Relaxed structures from a DFT study of these cases:
- the reaction Hf(hfac)2* + F* + Hhfac(g) → Hf(hfac)3* + HF(g) at a top Hf atom (originally bonded to 6 F) on amorphous HfOF2
- the reaction Hf(hfac)3* + F* → Hf vacancy + HfF(hfac)3(g) at a top Hf atom (originally bonded to 6 F) on amorphous HfOF2
- the reaction Hf* + 4 F* → Hf vacancy + HfF4(g) at a top Hf atom (originally bonded to 6 F) on amorphous HfOF2
- the reaction Hf* + 4 F* + 3 Hhfac(g) → Hf vacancy + HfF(hfac)3(g) + 3 HF(g) at a top Hf atom (originally bonded to 6 F) on amorphous HfOF2
- a top Hf atom (originally bonded to 6 F) carrying 2 hfac (the surface has 2 F fewer) on amorphous HfOF2
- a top Hf atom (originally bonded to 6 F) carrying 3 hfac (the surface has 3 F fewer) on amorphous HfOF2

They can include metastable forms and reference structures, such as a clean host or a free molecule. Learned potentials proposed many of the starting structures, and made any amorphous part.

A slab (C15F67H3Hf26O32), relaxed in r2SCAN+rVV10 with the first 36 atoms held:
143
Lattice="11.8 0 0 0 11.8 0 0 0 32.5" pbc="T T F"
F 8.302 3.018 6
F 3.425 2.494 6.614
F 1.346 1.052 7.099
F 0.21 4.776 7.08
F 6.943 0.965 7.198
F 10.165 1.207 7.404
F 5.303 10.45 7.397
O 11.278 10.572 7.471
O 2.032 9.123 7.688
Hf 8.49 2.426 7.787
F 11.496 7.227 7.981
Hf 2.991 1.745 8.289
F 5.58 5.36 8.307
F 3.144 11.524 8.331
F 10.253 3.521 8.374
Hf 11.736 0.439 8.486
Hf 0.27 9.194 8.462
Hf 3.799 9.376 8.499
O 4.122 7.472 8.623
O 7.626 3.801 8.783
Hf 11.379 5.32 8.775
F 4.939 1.356 8.904
F 7.758 10.149 8.856
Hf 6.371 11.631 8.862
F 3.465 3.66 9.016
F 1.748 5.72 8.99
F 9.46 5.774 9.131
O 8.056 1.02 9.328
O 1.35 1.747 9.431
Hf 3.831 5.732 9.371
F 10.28 8.85 9.618
Hf 7.201 5.455 9.745
O 7.505 7.398 9.68
O 0.691 10.729 9.743
O 5.174 10.18 9.813
O 10.751 1.074 10.111
F 0.143 4.139 10.277
F 2.748 9.295 10.303
Hf 8.425 8.9 10.482
F 11.44 6.634 10.605
O 5.387 5.467 10.74
F 6.193 0.243 10.89
F 9.172 10.888 10.957
Hf 8.964 1.125 11.111
F 3.414 11.642 11.145
Hf 0.352 2.269 11.196
F 3.094 6.371 11.152
F 9.87 2.929 11.323
F 7.414 2.545 11.537
F 8.045 5.215 11.578
F 4.765 8.237 11.596
O 2.186 2.955 11.672
Hf 1.571 10.548 11.66
O 7.007 9.608 11.755
Hf 4.994 10.355 11.874
F 4.756 2.653 12.062
O 0.467 8.996 12.08
O 0.791 0.514 12.22
O 9.198 8.196 12.203
Hf 4.809 6.378 12.498
Hf 11.18 7.389 12.516
F 7.772 0.529 12.779
F 10.185 0.792 12.808
O 3.16 10.028 12.974
F 5.249 0.235 13.137
O 11.712 2.941 13.065
Hf 6.363 1.971 13.198
O 6.639 6.867 13.163
Hf 3.093 3.036 13.308
O 10.043 5.802 13.347
O 0.726 5.98 13.263
F 6.589 4.095 13.365
O 3.68 4.955 13.395
Hf 7.435 8.81 13.547
Hf 8.097 5.517 13.831
O 5.573 9.495 13.842
O 3.873 7.348 13.995
Hf 11.72 1.027 14.152
Hf 11.328 4.474 14.249
F 2.012 1.549 14.308
F 11.151 8.171 14.425
F 4.728 2.35 14.469
F 9.34 3.865 14.528
F 8.303 10.348 14.54
F 1.752 4.01 14.61
O 0.43 11.01 14.594
Hf 2.299 6.151 14.65
F 8.479 7.433 14.691
Hf 3.695 9.198 14.743
F 7.356 2.064 14.808
O 1.856 8.089 15.076
F 9.962 0.478 15.221
F 11.5 2.625 15.487
F 7.421 5.29 15.601
F 4.398 11.615 15.576
Hf 0.468 9.413 15.716
F 0.325 5.604 15.755
F 2.426 10.251 15.993
F 10.224 9.7 16.089
F 3.14 5.619 16.285
O 6.815 11.665 16.363
O 4.847 8.673 16.454
Hf 8.84 11.159 16.539
O 7.74 9.215 16.735
C 4.593 0.366 16.812
C 6.07 0.72 16.932
F 3.774 1.397 16.936
O 8.755 1.444 17.235
F 9.631 7.073 17.177
C 5.143 8.037 17.501
C 7.611 8.251 17.534
C 6.457 1.855 17.608
C 7.82 2.168 17.645
F 9.236 4.069 17.569
F 0.514 9.29 17.624
O 10.703 11.592 17.588
F 4.276 11.249 17.729
F 1.383 0.343 17.931
C 6.411 7.677 17.948
F 2.8 7.825 17.871
H 5.721 2.54 17.998
C 8.915 7.672 18.138
C 8.276 3.489 18.282
F 7.265 4.349 18.435
C 3.982 7.679 18.454
O 8.285 10.993 18.573
F 9.675 8.647 18.66
H 6.455 6.961 18.754
C 11.012 11.745 18.789
F 4.089 6.436 18.931
C 0.675 0.332 19.056
F 8.687 6.778 19.103
F 8.773 3.216 19.506
F 4.033 8.527 19.502
F 0.716 1.564 19.593
C 8.847 11.23 19.687
F 1.247 11.289 19.92
C 10.156 11.616 19.888
F 6.866 0.053 20.788
F 7.434 9.761 20.854
C 7.908 11.014 20.874
H 10.531 11.774 20.887
F 8.511 11.216 22.049

A slab (C15F67H3Hf26O32), relaxed in r2SCAN+rVV10 with the first 36 atoms held:
143
Lattice="11.8 0 0 0 11.8 0 0 0 32.5" pbc="T T F"
F 8.302 3.018 6
F 3.425 2.494 6.614
F 1.346 1.052 7.099
F 0.21 4.776 7.08
F 6.943 0.965 7.198
F 10.165 1.207 7.404
F 5.303 10.45 7.397
O 11.278 10.572 7.471
O 2.032 9.123 7.688
Hf 8.49 2.426 7.787
F 11.496 7.227 7.981
Hf 2.991 1.745 8.289
F 5.58 5.36 8.307
F 3.144 11.524 8.331
F 10.253 3.521 8.374
Hf 11.736 0.439 8.486
Hf 0.27 9.194 8.462
Hf 3.799 9.376 8.499
O 4.122 7.472 8.623
O 7.626 3.801 8.783
Hf 11.379 5.32 8.775
F 4.939 1.356 8.904
F 7.758 10.149 8.856
Hf 6.371 11.631 8.862
F 3.465 3.66 9.016
F 1.748 5.72 8.99
F 9.46 5.774 9.131
O 8.056 1.02 9.328
O 1.35 1.747 9.431
Hf 3.831 5.732 9.371
F 10.28 8.85 9.618
Hf 7.201 5.455 9.745
O 7.505 7.398 9.68
O 0.691 10.729 9.743
O 5.174 10.18 9.813
O 10.751 1.074 10.111
F 0.118 4.134 10.286
F 2.758 9.289 10.308
Hf 8.432 8.886 10.486
F 11.384 6.55 10.623
O 5.396 5.447 10.716
F 6.289 0.16 10.901
F 9.109 10.874 10.885
Hf 8.966 1.108 11.096
Hf 0.355 2.28 11.202
F 3.135 6.304 11.193
F 3.451 11.605 11.207
F 7.307 2.5 11.525
F 9.923 2.87 11.476
F 8.043 5.139 11.557
O 2.138 3.066 11.744
F 4.844 8.149 11.657
Hf 1.58 10.476 11.739
O 7.048 9.545 11.803
O 0.48 8.824 11.919
Hf 5.061 10.32 11.872
O 0.934 0.573 12.063
F 4.803 2.455 12.166
O 9.226 8.134 12.208
Hf 4.871 6.222 12.54
Hf 11.179 7.344 12.502
F 10.343 0.416 12.579
F 7.904 0.621 12.805
O 3.248 9.911 12.915
F 5.407 0.207 13.179
F 6.123 4.442 13.171
O 6.7 6.877 13.154
O 11.689 2.734 13.3
Hf 3.155 2.963 13.315
O 10.01 5.519 13.345
O 0.759 6.025 13.308
Hf 6.501 2.007 13.359
O 3.585 4.909 13.443
Hf 7.511 8.735 13.593
Hf 8.013 5.396 13.743
F 8.099 3.234 13.849
O 5.662 9.481 13.897
O 0.686 10.705 13.887
Hf 0.013 0.782 13.976
O 3.976 7.255 14.056
F 2.142 1.406 14.169
F 8.452 10.48 14.189
Hf 11.448 4.5 14.258
F 11.147 8.222 14.418
F 4.915 2.451 14.583
F 8.583 7.255 14.648
F 1.765 3.886 14.712
Hf 2.36 6.111 14.722
Hf 3.802 9.135 14.674
F 9.853 0.901 14.806
F 7.234 1.008 15.081
O 1.936 8.086 15.127
F 7.366 5.126 15.511
Hf 0.602 9.509 15.488
F 10.251 3.904 15.649
F 2.552 10.446 15.674
F 10.478 10.486 15.698
F 0.503 5.664 15.776
Hf 8.672 11.488 16.008
O 0.294 0.996 16.073
O 7.736 9.226 16.141
F 3.221 5.651 16.368
O 4.791 8.808 16.502
F 2.779 1.33 16.775
F 10.081 8.182 16.915
C 7.689 8.331 17.044
O 9.201 1.38 17.125
C 0.45 1.609 17.168
O 6.899 11.544 17.207
F 8.998 6.387 17.419
F 0.611 9.756 17.376
C 5.244 8.156 17.469
C 9.017 7.711 17.558
C 1.904 1.761 17.674
C 6.577 7.814 17.697
C 9.898 2.165 17.81
F 2.176 3.044 17.948
F 8.064 3.646 17.925
O 9.362 10.778 17.917
C 11.285 2.209 17.964
F 4.365 11.143 18.093
F 2.982 7.932 18.153
C 6.672 11.477 18.448
H 6.765 7.113 18.499
F 5.038 1.347 18.591
C 4.228 7.753 18.561
C 9.046 3.134 18.654
C 5.232 0.045 18.829
F 2.062 1.054 18.805
H 11.654 2.842 18.759
F 9.171 7.975 18.873
F 4.396 6.489 18.951
C 8.896 10.842 19.087
F 9.762 4.13 19.18
C 7.588 11.154 19.439
F 4.439 8.546 19.635
F 8.493 2.44 19.674
F 10.975 9.943 19.806
F 4.975 11.611 20.119
C 9.917 10.616 20.214
H 7.29 11.153 20.475
F 10.324 0.028 20.649
F 9.361 9.976 21.252

A slab (C15F67H3Hf26O32), relaxed in r2SCAN+rVV10 with the first 36 atoms held:
143
Lattice="11.8 0 0 0 11.8 0 0 0 32.5" pbc="T T F"
F 8.302 3.018 6
F 3.425 2.494 6.614
F 1.346 1.052 7.099
F 0.21 4.776 7.08
F 6.943 0.965 7.198
F 10.165 1.207 7.404
F 5.303 10.45 7.397
O 11.278 10.572 7.471
O 2.032 9.123 7.688
Hf 8.49 2.426 7.787
F 11.496 7.227 7.981
Hf 2.991 1.745 8.289
F 5.58 5.36 8.307
F 3.144 11.524 8.331
F 10.253 3.521 8.374
Hf 11.736 0.439 8.486
Hf 0.27 9.194 8.462
Hf 3.799 9.376 8.499
O 4.122 7.472 8.623
O 7.626 3.801 8.783
Hf 11.379 5.32 8.775
F 4.939 1.356 8.904
F 7.758 10.149 8.856
Hf 6.371 11.631 8.862
F 3.465 3.66 9.016
F 1.748 5.72 8.99
F 9.46 5.774 9.131
O 8.056 1.02 9.328
O 1.35 1.747 9.431
Hf 3.831 5.732 9.371
F 10.28 8.85 9.618
Hf 7.201 5.455 9.745
O 7.505 7.398 9.68
O 0.691 10.729 9.743
O 5.174 10.18 9.813
O 10.751 1.074 10.111
F 0.12 4.174 10.299
F 2.768 9.326 10.326
Hf 8.427 8.897 10.494
F 11.46 6.629 10.554
O 5.401 5.445 10.735
F 6.279 0.148 10.91
F 9.153 10.869 10.94
Hf 8.967 1.112 11.103
Hf 0.343 2.301 11.17
F 3.129 6.309 11.191
F 3.441 11.614 11.231
F 9.83 2.919 11.344
F 7.288 2.467 11.5
F 8.06 5.031 11.521
F 4.799 8.144 11.644
O 2.173 3.097 11.676
O 7.041 9.518 11.824
Hf 1.542 10.548 11.766
Hf 5.045 10.318 11.88
O 0.48 8.879 11.956
O 0.951 0.652 12.124
F 4.783 2.429 12.129
O 9.213 8.126 12.204
Hf 11.183 7.352 12.448
Hf 4.867 6.268 12.541
F 10.331 0.665 12.684
F 7.888 0.565 12.799
O 10.092 5.466 12.963
O 3.205 9.968 12.983
O 11.683 2.884 13.095
O 6.765 6.726 13.085
F 5.396 0.191 13.197
F 6.225 4.28 13.204
Hf 6.472 1.997 13.312
Hf 3.147 3.025 13.258
O 0.717 6.031 13.313
O 3.633 4.948 13.429
Hf 8.226 5.263 13.584
Hf 7.433 8.584 13.596
F 8.179 3.156 13.822
O 5.594 9.394 13.793
O 0.523 10.858 13.918
Hf 0.04 1.034 14.09
O 4.021 7.257 14.155
F 2.104 1.556 14.263
Hf 11.383 4.503 14.266
F 11.06 8.225 14.386
F 8.703 7.053 14.541
F 4.891 2.437 14.556
F 1.746 4.007 14.579
F 8.143 10.282 14.584
Hf 2.31 6.163 14.677
Hf 3.773 9.178 14.704
F 9.876 0.868 14.996
F 7.27 1.079 15.034
O 1.854 8.143 14.956
F 9.507 4.682 15.217
Hf 0.483 9.55 15.415
F 11.464 2.785 15.486
F 6.79 5.254 15.491
F 2.423 10.395 15.745
F 0.371 5.674 15.758
O 6.805 8.011 15.791
F 10.288 10.329 15.863
Hf 8.611 11.577 16.11
O 0.495 0.468 16.2
O 5.01 10.17 16.289
F 2.964 5.65 16.394
F 3.155 0.94 16.626
C 7.258 7.291 16.704
C 6.731 5.838 16.763
F 5.459 5.819 17.101
F 3.576 8.24 17.118
F 2.247 2.829 17.155
O 6.979 0.433 17.274
C 0.849 0.938 17.306
F 0.454 9.424 17.338
C 2.279 1.522 17.435
O 8.24 9.96 17.38
C 4.811 10.213 17.528
O 9.693 0.633 17.623
F 7.415 5.031 17.557
C 8.124 7.627 17.748
C 8.543 8.916 18.019
C 4.014 9.042 18.128
C 6.087 0.431 18.151
F 5.16 2.574 18.181
H 8.434 6.849 18.426
C 5.196 11.201 18.434
C 10.511 0.886 18.549
C 0.08 1.042 18.469
F 2.731 1.378 18.699
F 2.967 9.421 18.843
C 5.952 1.766 18.908
F 4.809 8.289 18.899
F 7.124 2.384 19.043
F 10.245 10.092 19.193
C 9.344 9.118 19.319
H 0.585 1.339 19.374
H 4.681 11.226 19.385
F 9.979 8.01 19.7
C 9.876 1.14 19.932
F 8.719 0.487 20.057
F 5.406 1.615 20.118
F 9.643 2.452 20.087
F 8.487 9.463 20.297
F 10.682 0.749 20.926

A slab (C15F67H3Hf26O32), relaxed in r2SCAN+rVV10 with the first 36 atoms held:
143
Lattice="11.8 0 0 0 11.8 0 0 0 32.5" pbc="T T F"
F 8.302 3.018 6
F 3.425 2.494 6.614
F 1.346 1.052 7.099
F 0.21 4.776 7.08
F 6.943 0.965 7.198
F 10.165 1.207 7.404
F 5.303 10.45 7.397
O 11.278 10.572 7.471
O 2.032 9.123 7.688
Hf 8.49 2.426 7.787
F 11.496 7.227 7.981
Hf 2.991 1.745 8.289
F 5.58 5.36 8.307
F 3.144 11.524 8.331
F 10.253 3.521 8.374
Hf 11.736 0.439 8.486
Hf 0.27 9.194 8.462
Hf 3.799 9.376 8.499
O 4.122 7.472 8.623
O 7.626 3.801 8.783
Hf 11.379 5.32 8.775
F 4.939 1.356 8.904
F 7.758 10.149 8.856
Hf 6.371 11.631 8.862
F 3.465 3.66 9.016
F 1.748 5.72 8.99
F 9.46 5.774 9.131
O 8.056 1.02 9.328
O 1.35 1.747 9.431
Hf 3.831 5.732 9.371
F 10.28 8.85 9.618
Hf 7.201 5.455 9.745
O 7.505 7.398 9.68
O 0.691 10.729 9.743
O 5.174 10.18 9.813
O 10.751 1.074 10.111
F 0.071 4.145 10.297
F 2.753 9.285 10.31
Hf 8.43 8.889 10.483
F 11.483 6.636 10.589
O 5.384 5.464 10.715
F 6.344 0.154 10.901
F 9.128 10.931 11.038
Hf 8.922 1.16 11.113
Hf 0.331 2.272 11.163
F 3.118 6.3 11.192
F 3.472 11.61 11.183
F 7.227 2.521 11.345
F 9.891 2.936 11.394
O 2.199 3.059 11.428
F 8 5.133 11.573
F 4.803 8.14 11.686
Hf 1.609 10.515 11.676
O 7.034 9.545 11.78
Hf 5.053 10.308 11.908
O 0.491 8.955 12.055
O 0.903 0.556 12.224
O 9.232 8.155 12.194
Hf 11.196 7.335 12.513
Hf 4.83 6.194 12.57
F 10.311 0.918 12.735
F 4.358 2.328 12.915
F 7.894 0.793 12.952
O 3.211 9.977 12.978
F 5.486 0.21 13.124
O 0.283 3.026 13.121
F 6.008 4.3 13.057
O 6.688 6.81 13.132
Hf 6.376 2.144 13.196
O 10.064 5.603 13.171
Hf 2.519 3.152 13.262
O 3.452 4.907 13.445
O 0.747 5.98 13.36
Hf 7.478 8.682 13.549
F 8.125 3.261 13.643
Hf 8.073 5.363 13.798
O 5.634 9.448 13.875
Hf 11.767 0.979 14.139
O 3.976 7.245 14.097
Hf 11.325 4.579 14.388
F 11.186 8.147 14.401
F 1.99 1.526 14.488
F 8.347 10.243 14.54
O 0.453 10.951 14.493
F 8.536 7.272 14.681
Hf 3.781 9.141 14.74
Hf 2.328 6.157 14.779
F 1.645 4.071 14.979
F 9.966 0.359 15.089
F 6.12 2.264 15.063
O 1.913 8.102 15.069
F 9.522 4.627 15.324
F 11.275 2.6 15.382
F 6.993 5.166 15.368
F 4.458 0.02 15.605
Hf 0.529 9.407 15.687
F 0.264 5.817 15.822
F 2.5 10.292 15.892
F 10.285 9.603 16.095
O 6.897 11.662 16.367
F 3.14 5.724 16.455
O 4.874 8.727 16.519
Hf 8.909 11.082 16.494
C 4.696 0.498 16.847
O 7.787 9.176 16.765
C 6.199 0.691 17.029
F 4.005 1.624 16.993
O 8.885 1.386 17.14
F 9.521 6.887 17.297
O 10.84 11.6 17.407
F 1.45 0.602 17.552
C 5.155 8.116 17.585
C 7.629 8.254 17.608
F 0.624 9.378 17.596
C 8.007 2.047 17.745
F 4.247 11.403 17.737
C 6.657 1.713 17.834
C 6.413 7.737 18.045
F 2.809 7.957 17.956
F 9.716 3.664 18.078
F 7.663 4.356 18.198
C 8.911 7.637 18.221
H 5.961 2.371 18.332
C 8.486 3.332 18.44
C 3.986 7.82 18.549
C 11.195 0.047 18.578
F 9.776 8.586 18.611
O 8.493 10.957 18.557
C 0.845 0.532 18.738
H 6.436 7.05 18.877
F 4.071 6.601 19.086
F 0.847 1.759 19.284
F 8.656 6.867 19.283
F 1.545 11.524 19.535
F 4.048 8.718 19.554
C 9.108 11.272 19.624
C 10.403 11.739 19.726
F 8.485 3.111 19.774
H 10.82 0.174 20.692
F 7.166 0.035 20.823
F 7.857 9.783 20.939
C 8.257 11.06 20.877
F 8.92 11.349 22

A slab (C15F67H3Hf26O32), relaxed in r2SCAN+rVV10 with the first 36 atoms held:
143
Lattice="11.8 0 0 0 11.8 0 0 0 32.5" pbc="T T F"
F 8.302 3.018 6
F 3.425 2.494 6.614
F 1.346 1.052 7.099
F 0.21 4.776 7.08
F 6.943 0.965 7.198
F 10.165 1.207 7.404
F 5.303 10.45 7.397
O 11.278 10.572 7.471
O 2.032 9.123 7.688
Hf 8.49 2.426 7.787
F 11.496 7.227 7.981
Hf 2.991 1.745 8.289
F 5.58 5.36 8.307
F 3.144 11.524 8.331
F 10.253 3.521 8.374
Hf 11.736 0.439 8.486
Hf 0.27 9.194 8.462
Hf 3.799 9.376 8.499
O 4.122 7.472 8.623
O 7.626 3.801 8.783
Hf 11.379 5.32 8.775
F 4.939 1.356 8.904
F 7.758 10.149 8.856
Hf 6.371 11.631 8.862
F 3.465 3.66 9.016
F 1.748 5.72 8.99
F 9.46 5.774 9.131
O 8.056 1.02 9.328
O 1.35 1.747 9.431
Hf 3.831 5.732 9.371
F 10.28 8.85 9.618
Hf 7.201 5.455 9.745
O 7.505 7.398 9.68
O 0.691 10.729 9.743
O 5.174 10.18 9.813
O 10.751 1.074 10.111
F 2.78 9.292 10.299
F 11.777 4.203 10.35
F 11.47 6.599 10.534
Hf 8.429 8.867 10.527
O 5.404 5.432 10.735
F 6.364 0.14 10.917
F 9.17 10.898 11.043
Hf 8.944 1.1 11.129
Hf 0.354 2.336 11.103
F 3.148 6.303 11.194
F 3.468 11.607 11.204
O 2.204 3.248 11.342
F 7.287 2.505 11.406
F 9.936 2.843 11.537
F 8.031 5.093 11.569
F 4.868 8.103 11.684
Hf 1.58 10.497 11.717
O 0.553 8.781 11.834
O 7.065 9.516 11.846
Hf 5.081 10.299 11.894
O 1.017 0.703 12.071
O 9.253 7.989 12.137
Hf 11.209 7.33 12.422
Hf 4.884 6.205 12.577
F 4.435 2.402 12.772
O 3.233 9.914 12.906
F 7.897 0.743 12.964
F 10.308 0.802 12.958
O 10.098 5.45 13.049
O 0.377 2.99 13.099
F 5.442 0.222 13.153
Hf 6.401 2.091 13.249
Hf 2.58 3.198 13.16
F 6.081 4.31 13.186
O 6.732 6.755 13.225
O 0.725 5.98 13.378
O 3.492 4.937 13.469
O 0.612 10.726 13.633
F 8.131 3.249 13.736
Hf 8.204 5.34 13.66
Hf 7.545 8.72 13.706
O 5.616 9.498 13.857
Hf 0.206 0.913 13.995
F 8.916 10.031 14.047
O 3.945 7.25 14.077
F 11.146 8.314 14.292
F 2.175 1.486 14.35
Hf 11.339 4.498 14.364
F 8.645 7.083 14.67
Hf 3.802 9.144 14.664
Hf 2.288 6.189 14.754
F 1.672 4.053 14.928
F 6.154 2.118 15.116
O 1.897 8.162 15.11
F 11.216 2.523 15.227
F 9.476 4.642 15.273
Hf 0.565 9.623 15.316
F 6.724 5.066 15.686
F 2.486 10.473 15.67
F 8.95 1.142 15.78
F 0.208 5.73 15.807
F 7.229 8.987 15.768
F 0.004 11.702 15.788
F 3.858 1.23 16.419
F 4.78 8.709 16.422
F 2.995 5.764 16.484
F 11.424 9.285 16.945
C 8.903 1.136 17.123
C 6.62 4.868 17.076
F 5.854 3.81 17.245
O 7.538 11.059 17.198
O 6.736 7.157 17.417
F 7.894 1.934 17.502
F 7.84 4.63 17.515
F 10.038 1.649 17.596
O 4.983 10.888 17.556
C 8.635 11.519 17.621
C 3.661 1.028 17.721
C 6.053 6.143 17.699
Hf 6.444 9.278 17.678
F 2.443 0.491 17.887
C 4.729 0.082 18.289
F 3.667 2.221 18.334
O 8.39 8.807 18.415
C 9.546 10.878 18.443
C 4.917 6.087 18.492
H 4.371 5.167 18.61
H 10.452 11.38 18.74
C 9.362 9.536 18.757
O 4.985 8.403 19
C 4.445 7.263 19.062
F 2.202 7.927 19.09
F 10.7 7.62 19.161
C 5.266 0.363 19.539
C 10.386 8.817 19.646
O 6.648 10.241 19.616
C 3.109 7.256 19.816
F 11.506 9.525 19.815
F 2.648 6.02 20.024
H 4.95 1.244 20.073
C 6.18 11.291 20.12
F 9.825 8.641 20.859
F 3.231 7.866 20.998
F 8.052 0.072 21.415
C 6.742 11.598 21.516
F 6.142 0.85 22.087
F 6.597 10.544 22.319

A slab (C15F67H3Hf26O32), relaxed in r2SCAN+rVV10 with the first 36 atoms held:
143
Lattice="11.8 0 0 0 11.8 0 0 0 32.5" pbc="T T F"
F 8.302 3.018 6
F 3.425 2.494 6.614
F 1.346 1.052 7.099
F 0.21 4.776 7.08
F 6.943 0.965 7.198
F 10.165 1.207 7.404
F 5.303 10.45 7.397
O 11.278 10.572 7.471
O 2.032 9.123 7.688
Hf 8.49 2.426 7.787
F 11.496 7.227 7.981
Hf 2.991 1.745 8.289
F 5.58 5.36 8.307
F 3.144 11.524 8.331
F 10.253 3.521 8.374
Hf 11.736 0.439 8.486
Hf 0.27 9.194 8.462
Hf 3.799 9.376 8.499
O 4.122 7.472 8.623
O 7.626 3.801 8.783
Hf 11.379 5.32 8.775
F 4.939 1.356 8.904
F 7.758 10.149 8.856
Hf 6.371 11.631 8.862
F 3.465 3.66 9.016
F 1.748 5.72 8.99
F 9.46 5.774 9.131
O 8.056 1.02 9.328
O 1.35 1.747 9.431
Hf 3.831 5.732 9.371
F 10.28 8.85 9.618
Hf 7.201 5.455 9.745
O 7.505 7.398 9.68
O 0.691 10.729 9.743
O 5.174 10.18 9.813
O 10.751 1.074 10.111
F 0.109 4.148 10.301
F 2.778 9.291 10.309
F 11.438 6.582 10.541
Hf 8.424 8.895 10.476
O 5.398 5.433 10.715
F 6.307 0.142 10.903
F 9.109 10.883 10.905
Hf 8.957 1.113 11.092
Hf 0.333 2.293 11.196
F 3.149 6.285 11.2
F 3.456 11.603 11.218
F 7.278 2.495 11.481
F 9.911 2.876 11.46
F 8.006 5.108 11.564
F 4.862 8.115 11.662
Hf 1.583 10.473 11.727
O 2.109 3.078 11.755
O 0.505 8.818 11.835
O 7.04 9.512 11.805
Hf 5.068 10.296 11.876
O 0.935 0.598 12.067
F 4.76 2.432 12.145
O 9.235 8.176 12.201
Hf 11.171 7.35 12.418
Hf 4.92 6.195 12.548
F 10.313 0.448 12.65
F 7.901 0.66 12.798
O 3.256 9.895 12.912
O 10.063 5.561 13.051
F 5.411 0.187 13.173
F 6.166 4.344 13.161
O 0.766 6.008 13.241
O 6.746 6.807 13.175
Hf 6.467 2.021 13.318
O 11.639 2.737 13.322
Hf 3.135 2.972 13.315
O 3.63 4.889 13.439
Hf 7.522 8.67 13.587
F 8.124 3.154 13.821
Hf 8.107 5.303 13.789
O 0.687 10.674 13.789
O 5.659 9.422 13.896
Hf 0.053 0.762 13.96
O 3.981 7.23 14.056
F 8.297 10.531 14.122
Hf 11.398 4.575 14.155
F 2.086 1.44 14.267
F 11.2 8.153 14.342
F 4.877 2.411 14.575
F 1.739 3.951 14.607
F 8.649 7.184 14.633
Hf 2.34 6.116 14.668
Hf 3.788 9.11 14.664
F 9.962 0.883 14.998
F 7.214 1.008 15.061
O 1.911 8.083 15.079
F 9.713 4.5 15.243
Hf 0.551 9.513 15.439
F 10.338 10.247 15.437
F 7.178 5.133 15.464
F 0.408 5.661 15.707
F 2.497 10.41 15.661
Hf 8.633 11.422 15.944
O 0.336 0.26 16.12
O 7.778 9.219 16.093
F 0.109 2.93 16.322
F 3.099 5.602 16.347
O 4.767 8.844 16.527
F 2.137 2.292 16.849
F 10.077 8.049 16.812
F 4.16 0.121 16.937
C 7.709 8.35 17.028
O 8.887 1.457 17.127
C 0.876 2.252 17.248
O 6.913 11.424 17.193
C 0.282 0.837 17.252
F 0.486 9.516 17.359
F 8.919 6.372 17.505
C 9.021 7.701 17.537
C 5.251 8.186 17.472
C 6.594 7.875 17.697
O 9.661 10.879 17.735
C 6.287 0.563 17.78
C 8.115 2.105 17.869
F 9.773 3.804 17.969
C 4.831 0.221 18.092
C 6.78 1.798 18.143
F 3.002 7.889 18.175
C 11.521 0.398 18.438
F 0.766 2.894 18.397
H 6.786 7.174 18.499
C 4.256 7.657 18.534
C 8.772 3.258 18.641
C 10.473 11.287 18.6
H 6.171 2.484 18.709
F 4.428 6.348 18.737
F 4.739 10.852 18.735
F 4.229 1.152 18.84
F 9.25 8.06 18.813
F 7.892 4.204 18.975
H 0.044 0.907 19.335
F 4.485 8.28 19.706
F 9.274 2.738 19.786
C 10.181 10.808 20.039
F 8.886 10.522 20.186
F 10.899 9.717 20.311
F 10.5 11.75 20.939
